Relaxed structures from a DFT study of AlMe3 adsorbed on Ge(100)-(2×1), with one OH and one H on each dimer, and every OH on the same side of the row

They can include metastable forms and reference structures, such as a clean host or a free molecule. Learned potentials proposed many of the starting structures, and made any amorphous part.

A slab (AlC3Ge56H33O4), relaxed in r2SCAN+rVV10 with the first 32 atoms held:
97
Lattice="11.3135 0 0 0 11.3135 0 0 0 32" pbc="T T F"
H 3.679 0.85 5.012
H 9.329 0.845 5
H 4.81 1.982 5.005
H 10.466 1.981 5.005
H 0.845 3.673 5
H 6.507 3.678 5.011
H 1.98 4.81 5.005
H 7.639 4.811 5.005
H 3.673 6.502 5
H 9.335 6.507 5.012
H 4.809 7.638 5.005
H 10.467 7.639 5.005
H 0.85 9.335 5.012
H 6.502 9.33 5
H 1.982 10.467 5.005
H 7.637 10.466 5.005
Ge 2.828 0 5.94
Ge 8.485 0 5.94
Ge 0 2.828 5.94
Ge 5.657 2.828 5.94
Ge 2.828 5.657 5.94
Ge 8.485 5.657 5.94
Ge 0 8.485 5.94
Ge 5.657 8.485 5.94
Ge 1.414 1.414 7.354
Ge 7.071 1.414 7.354
Ge 4.243 4.243 7.354
Ge 9.899 4.243 7.354
Ge 1.414 7.071 7.354
Ge 7.071 7.071 7.354
Ge 4.243 9.899 7.354
Ge 9.899 9.899 7.354
Ge 11.296 0.023 8.763
Ge 2.804 2.848 8.761
Ge 8.518 2.813 8.758
Ge 0.008 5.632 8.759
Ge 5.638 5.681 8.761
Ge 2.854 8.478 8.761
Ge 8.46 8.504 8.762
Ge 5.671 11.281 8.757
Ge 4.226 1.391 10.084
Ge 7.095 4.26 10.085
Ge 9.887 7.063 10.096
Ge 1.431 9.92 10.101
Ge 1.397 4.235 10.246
Ge 4.251 7.085 10.248
Ge 9.907 1.421 10.253
Ge 7.058 9.888 10.253
Ge 5.704 2.78 11.388
Ge 0.032 8.46 11.421
Ge 2.819 0.022 11.519
Ge 8.469 5.678 11.508
Ge 11.309 2.833 11.739
Ge 2.813 5.671 11.663
Ge 5.646 8.491 11.744
Ge 8.484 11.308 11.678
Ge 4.324 4.14 12.843
Ge 9.99 9.814 12.915
Ge 7.007 1.469 12.996
Ge 9.82 4.327 13.038
Ge 1.348 7.138 13.007
Ge 1.468 1.366 13.108
Ge 7.133 7.031 13.102
Ge 4.156 9.973 13.056
Ge 3.451 2.343 14.224
Ge 6.155 5.039 14.16
Ge 5.166 0.509 14.291
Ge 7.969 3.313 14.277
Ge 10.819 6.172 14.291
Ge 9.092 7.998 14.262
Ge 2.288 8.992 14.292
Ge 0.488 10.745 14.264
H 5.93 8.424 15.521
H 5.54 0.193 15.744
H 8.275 2.952 15.735
H 11.213 5.823 15.731
H 2.607 8.601 15.739
O 3.363 3.229 15.818
O 5.396 5.307 15.838
O 8.911 8.777 15.868
O 11.24 11.156 15.913
H 4.682 4.659 16.012
H 8.462 5.878 16.236
H 10.548 10.536 16.185
H 8.421 8.215 16.485
H 3.052 2.694 16.556
C 5.706 8.27 16.586
H 4.649 8.52 16.721
H 6.272 9.04 17.125
C 7.993 5.913 17.23
Al 6.065 6.427 17.242
H 8.102 4.901 17.637
H 8.64 6.547 17.849
H 3.916 5.905 18.588
C 4.992 5.799 18.766
H 5.177 4.745 19.001
H 5.207 6.36 19.681

A slab (AlC3Ge56H33O4), relaxed in r2SCAN+rVV10 with the first 32 atoms held:
97
Lattice="11.3135 0 0 0 11.3135 0 0 0 32" pbc="T T F"
H 3.679 0.85 5.012
H 9.329 0.845 5
H 4.81 1.982 5.005
H 10.466 1.981 5.005
H 0.845 3.673 5
H 6.507 3.678 5.011
H 1.98 4.81 5.005
H 7.639 4.811 5.005
H 3.673 6.502 5
H 9.335 6.507 5.012
H 4.809 7.638 5.005
H 10.467 7.639 5.005
H 0.85 9.335 5.012
H 6.502 9.33 5
H 1.982 10.467 5.005
H 7.637 10.466 5.005
Ge 2.828 0 5.94
Ge 8.485 0 5.94
Ge 0 2.828 5.94
Ge 5.657 2.828 5.94
Ge 2.828 5.657 5.94
Ge 8.485 5.657 5.94
Ge 0 8.485 5.94
Ge 5.657 8.485 5.94
Ge 1.414 1.414 7.354
Ge 7.071 1.414 7.354
Ge 4.243 4.243 7.354
Ge 9.899 4.243 7.354
Ge 1.414 7.071 7.354
Ge 7.071 7.071 7.354
Ge 4.243 9.899 7.354
Ge 9.899 9.899 7.354
Ge 11.288 0.019 8.762
Ge 8.499 2.796 8.757
Ge 2.811 2.852 8.763
Ge 0.033 5.642 8.758
Ge 5.632 5.676 8.761
Ge 2.837 8.461 8.759
Ge 8.466 8.509 8.761
Ge 5.682 11.306 8.762
Ge 4.259 1.435 10.102
Ge 7.055 4.22 10.084
Ge 9.923 7.088 10.085
Ge 1.402 9.892 10.096
Ge 4.225 7.063 10.246
Ge 7.079 9.913 10.248
Ge 9.887 1.403 10.253
Ge 1.422 4.249 10.254
Ge 8.532 5.609 11.388
Ge 2.86 11.289 11.422
Ge 5.647 2.85 11.52
Ge 11.297 8.506 11.508
Ge 8.475 0.005 11.743
Ge -0.001 2.822 11.679
Ge 2.824 5.661 11.74
Ge 5.641 8.499 11.663
Ge 7.153 6.968 12.843
Ge 1.505 1.329 12.916
Ge 9.835 4.297 12.996
Ge 1.335 7.156 13.038
Ge 4.176 9.967 13.007
Ge 6.984 1.488 13.056
Ge 4.296 4.195 13.108
Ge 9.962 9.859 13.101
Ge 6.28 5.172 14.224
Ge 8.984 7.868 14.161
Ge 5.117 0.507 14.292
Ge 3.317 2.261 14.264
Ge 7.995 3.337 14.291
Ge 10.798 6.141 14.278
Ge 2.334 9.001 14.292
Ge 0.605 10.826 14.263
H 8.769 11.262 15.518
H 5.437 0.117 15.739
H 8.369 3.02 15.744
H 11.104 5.779 15.735
H 2.729 8.651 15.732
O 6.194 6.057 15.818
O 8.223 8.141 15.837
O 0.418 0.293 15.867
O 2.757 2.671 15.913
H 7.51 7.493 16.012
H 2.062 2.054 16.186
H 11.296 8.706 16.243
H 11.227 11.053 16.479
H 5.886 5.522 16.558
C 8.54 11.102 16.581
H 7.48 0.029 16.71
H 9.095 0.561 17.126
C 10.823 8.738 17.236
Al 8.898 9.259 17.241
H 10.927 7.724 17.639
H 0.157 9.368 17.859
H 6.742 8.761 18.581
C 7.816 8.644 18.764
H 7.988 7.589 19.003
H 8.032 9.206 19.678

A slab (AlC3Ge56H33O4), relaxed in r2SCAN+rVV10 with the first 32 atoms held:
97
Lattice="11.3135 0 0 0 11.3135 0 0 0 32" pbc="T T F"
H 3.679 0.85 5.012
H 9.329 0.845 5
H 4.81 1.982 5.005
H 10.466 1.981 5.005
H 0.845 3.673 5
H 6.507 3.678 5.011
H 1.98 4.81 5.005
H 7.639 4.811 5.005
H 3.673 6.502 5
H 9.335 6.507 5.012
H 4.809 7.638 5.005
H 10.467 7.639 5.005
H 0.85 9.335 5.012
H 6.502 9.33 5
H 1.982 10.467 5.005
H 7.637 10.466 5.005
Ge 2.828 0 5.94
Ge 8.485 0 5.94
Ge 0 2.828 5.94
Ge 5.657 2.828 5.94
Ge 2.828 5.657 5.94
Ge 8.485 5.657 5.94
Ge 0 8.485 5.94
Ge 5.657 8.485 5.94
Ge 1.414 1.414 7.354
Ge 7.071 1.414 7.354
Ge 4.243 4.243 7.354
Ge 9.899 4.243 7.354
Ge 1.414 7.071 7.354
Ge 7.071 7.071 7.354
Ge 4.243 9.899 7.354
Ge 9.899 9.899 7.354
Ge 11.296 0.022 8.762
Ge 2.804 2.848 8.76
Ge 8.517 2.815 8.758
Ge 0.008 5.633 8.759
Ge 5.638 5.681 8.762
Ge 2.855 8.477 8.762
Ge 8.46 8.504 8.763
Ge 5.67 11.28 8.757
Ge 4.226 1.39 10.083
Ge 7.096 4.263 10.088
Ge 9.885 7.062 10.097
Ge 1.432 9.92 10.1
Ge 1.399 4.237 10.244
Ge 4.255 7.088 10.25
Ge 9.906 1.419 10.251
Ge 7.054 9.884 10.254
Ge 5.705 2.779 11.386
Ge 0.034 8.459 11.419
Ge 2.819 0.021 11.518
Ge 8.463 5.686 11.515
Ge 11.31 2.831 11.731
Ge 2.816 5.673 11.661
Ge 8.48 11.304 11.674
Ge 5.647 8.489 11.756
Ge 4.325 4.139 12.839
Ge 9.989 9.813 12.908
Ge 7.006 1.464 12.995
Ge 9.823 4.323 13.026
Ge 1.353 7.141 13.007
Ge 1.464 1.367 13.102
Ge 7.133 7.033 13.128
Ge 4.151 9.973 13.062
Ge 3.446 2.344 14.216
Ge 6.163 5.021 14.161
Ge 5.161 0.513 14.29
Ge 7.98 3.305 14.27
Ge 10.827 6.16 14.282
Ge 9.114 7.993 14.266
Ge 2.278 9.001 14.298
Ge 0.479 10.75 14.259
H 5.062 8.048 15.243
H 5.535 0.215 15.747
H 8.285 2.959 15.732
H 11.212 5.812 15.726
H 2.589 8.614 15.748
O 3.35 3.228 15.812
O 5.425 5.229 15.856
H 6.484 8.842 15.916
O 9.012 8.77 15.885
O 11.223 11.157 15.905
H 4.686 4.604 16.011
C 5.6 8.251 16.179
H 10.545 10.518 16.175
H 8.433 5.975 16.414
H 3.027 2.694 16.546
H 8.643 8.165 16.544
H 4.946 8.907 16.764
Al 5.951 6.541 17.146
C 7.876 6.067 17.359
H 7.962 5.085 17.839
H 8.452 6.748 17.999
H 3.694 6.225 18.367
C 4.749 6.117 18.645
H 4.88 5.097 19.02
H 4.909 6.782 19.5

A slab (AlC3Ge56H33O4), relaxed in r2SCAN+rVV10 with the first 32 atoms held:
97
Lattice="11.3135 0 0 0 11.3135 0 0 0 32" pbc="T T F"
H 3.679 0.85 5.012
H 9.329 0.845 5
H 4.81 1.982 5.005
H 10.466 1.981 5.005
H 0.845 3.673 5
H 6.507 3.678 5.011
H 1.98 4.81 5.005
H 7.639 4.811 5.005
H 3.673 6.502 5
H 9.335 6.507 5.012
H 4.809 7.638 5.005
H 10.467 7.639 5.005
H 0.85 9.335 5.012
H 6.502 9.33 5
H 1.982 10.467 5.005
H 7.637 10.466 5.005
Ge 2.828 0 5.94
Ge 8.485 0 5.94
Ge 0 2.828 5.94
Ge 5.657 2.828 5.94
Ge 2.828 5.657 5.94
Ge 8.485 5.657 5.94
Ge 0 8.485 5.94
Ge 5.657 8.485 5.94
Ge 1.414 1.414 7.354
Ge 7.071 1.414 7.354
Ge 4.243 4.243 7.354
Ge 9.899 4.243 7.354
Ge 1.414 7.071 7.354
Ge 7.071 7.071 7.354
Ge 4.243 9.899 7.354
Ge 9.899 9.899 7.354
Ge 11.293 0.02 8.761
Ge 8.507 2.803 8.759
Ge 2.807 2.851 8.759
Ge 0.017 5.642 8.76
Ge 5.634 5.678 8.76
Ge 2.846 8.465 8.761
Ge 8.465 8.507 8.761
Ge 5.681 11.292 8.759
Ge 4.245 1.413 10.086
Ge 7.072 4.24 10.084
Ge 9.902 7.08 10.098
Ge 1.411 9.899 10.095
Ge 1.409 4.245 10.244
Ge 9.898 1.409 10.254
Ge 4.24 7.071 10.25
Ge 7.075 9.901 10.252
Ge 8.491 5.647 11.447
Ge 5.662 2.824 11.453
Ge 11.31 8.497 11.477
Ge 2.839 11.308 11.452
Ge 0.001 2.828 11.701
Ge 2.814 5.661 11.703
Ge 5.661 8.483 11.701
Ge 8.495 11.303 11.721
Ge 1.479 1.327 12.99
Ge 7.001 1.485 13.006
Ge 4.306 4.17 12.99
Ge 9.831 4.32 13.006
Ge 7.163 7.003 12.987
Ge 1.336 7.15 13.018
Ge 4.174 9.965 13.006
Ge 9.965 9.815 13.054
Ge 3.36 2.291 14.232
Ge 6.18 5.141 14.228
Ge 5.139 0.514 14.259
Ge 7.957 3.364 14.252
Ge 10.785 6.181 14.274
Ge 9.002 7.935 14.295
Ge 2.328 8.996 14.28
Ge 0.56 10.769 14.284
H 5.514 0.152 15.708
H 8.311 3.021 15.715
H 11.156 5.798 15.718
H 2.705 8.628 15.723
O 2.98 2.861 15.898
O 5.771 5.676 15.898
H 8.396 0.917 15.998
O 0.296 11.245 15.981
H 10.669 0.175 16.133
C 8.422 8.361 16.131
H 7.675 9.155 16.057
H 2.376 2.252 16.339
H 5.102 5.101 16.287
O 8.969 0.344 16.512
H 7.966 7.486 16.593
H 9.295 8.679 16.704
H 5.991 10.085 17.932
Al 8.452 10.804 17.923
H 6.106 0.498 18.217
H 10.833 9.998 18.373
C 6.579 10.852 18.445
C 9.918 10.081 18.965
H 9.687 9.098 19.382
H 6.462 10.673 19.517
H 10.145 10.733 19.815

A slab (AlC3Ge56H33O4), relaxed in r2SCAN+rVV10 with the first 32 atoms held:
97
Lattice="11.3135 0 0 0 11.3135 0 0 0 32" pbc="T T F"
H 3.679 0.85 5.012
H 9.329 0.845 5
H 4.81 1.982 5.005
H 10.466 1.981 5.005
H 0.845 3.673 5
H 6.507 3.678 5.011
H 1.98 4.81 5.005
H 7.639 4.811 5.005
H 3.673 6.502 5
H 9.335 6.507 5.012
H 4.809 7.638 5.005
H 10.467 7.639 5.005
H 0.85 9.335 5.012
H 6.502 9.33 5
H 1.982 10.467 5.005
H 7.637 10.466 5.005
Ge 2.828 0 5.94
Ge 8.485 0 5.94
Ge 0 2.828 5.94
Ge 5.657 2.828 5.94
Ge 2.828 5.657 5.94
Ge 8.485 5.657 5.94
Ge 0 8.485 5.94
Ge 5.657 8.485 5.94
Ge 1.414 1.414 7.354
Ge 7.071 1.414 7.354
Ge 4.243 4.243 7.354
Ge 9.899 4.243 7.354
Ge 1.414 7.071 7.354
Ge 7.071 7.071 7.354
Ge 4.243 9.899 7.354
Ge 9.899 9.899 7.354
Ge 11.294 0.019 8.76
Ge 2.809 2.85 8.759
Ge 8.505 2.81 8.761
Ge 0.022 5.637 8.759
Ge 5.637 5.68 8.763
Ge 2.85 8.463 8.763
Ge 8.46 8.506 8.758
Ge 5.673 11.293 8.757
Ge 4.239 1.409 10.09
Ge 7.066 4.239 10.096
Ge 9.9 7.076 10.085
Ge 1.415 9.897 10.092
Ge 9.901 1.415 10.248
Ge 1.431 4.258 10.247
Ge 7.058 9.893 10.246
Ge 4.244 7.069 10.259
Ge 5.641 2.831 11.46
Ge 8.492 5.656 11.456
Ge 0.007 8.476 11.456
Ge 2.834 11.302 11.461
Ge 0.024 2.83 11.684
Ge 2.838 5.666 11.73
Ge 5.643 8.492 11.726
Ge 8.473 11.305 11.687
Ge 1.514 1.364 12.991
Ge 6.98 1.466 12.984
Ge 4.283 4.143 13.039
Ge 9.861 4.318 12.984
Ge 7.154 7.01 13.02
Ge 1.363 7.167 13.022
Ge 9.965 9.832 12.981
Ge 4.154 9.977 13.045
Ge 8.032 3.288 14.223
Ge 6.255 5.033 14.157
Ge 0.521 10.818 14.213
Ge 5.125 0.537 14.283
Ge 3.343 2.29 14.327
Ge 10.83 6.164 14.263
Ge 9.066 7.934 14.257
Ge 2.272 9.034 14.293
O 3.43 6.145 15.291
H 2.632 5.668 15.529
H 5.814 8.487 15.456
H 5.533 0.173 15.721
H 8.344 2.981 15.699
H 11.18 5.79 15.716
H 2.543 8.747 15.771
O 0.083 0.07 15.867
O 5.923 5.35 16.006
O 8.756 8.319 15.988
H 1.979 3.443 16.14
H 7.856 8.647 16.115
C 2.799 2.724 16.162
H 10.858 10.726 16.323
H 6.751 5.369 16.5
C 5.424 8.284 16.463
H 2.45 1.814 16.649
Al 4.541 6.52 16.601
H 3.64 3.148 16.709
H 4.779 9.127 16.723
H 6.262 8.314 17.173
H 3.589 4.915 18.417
C 4.012 5.923 18.392
H 3.258 6.59 18.824
H 4.854 5.929 19.093
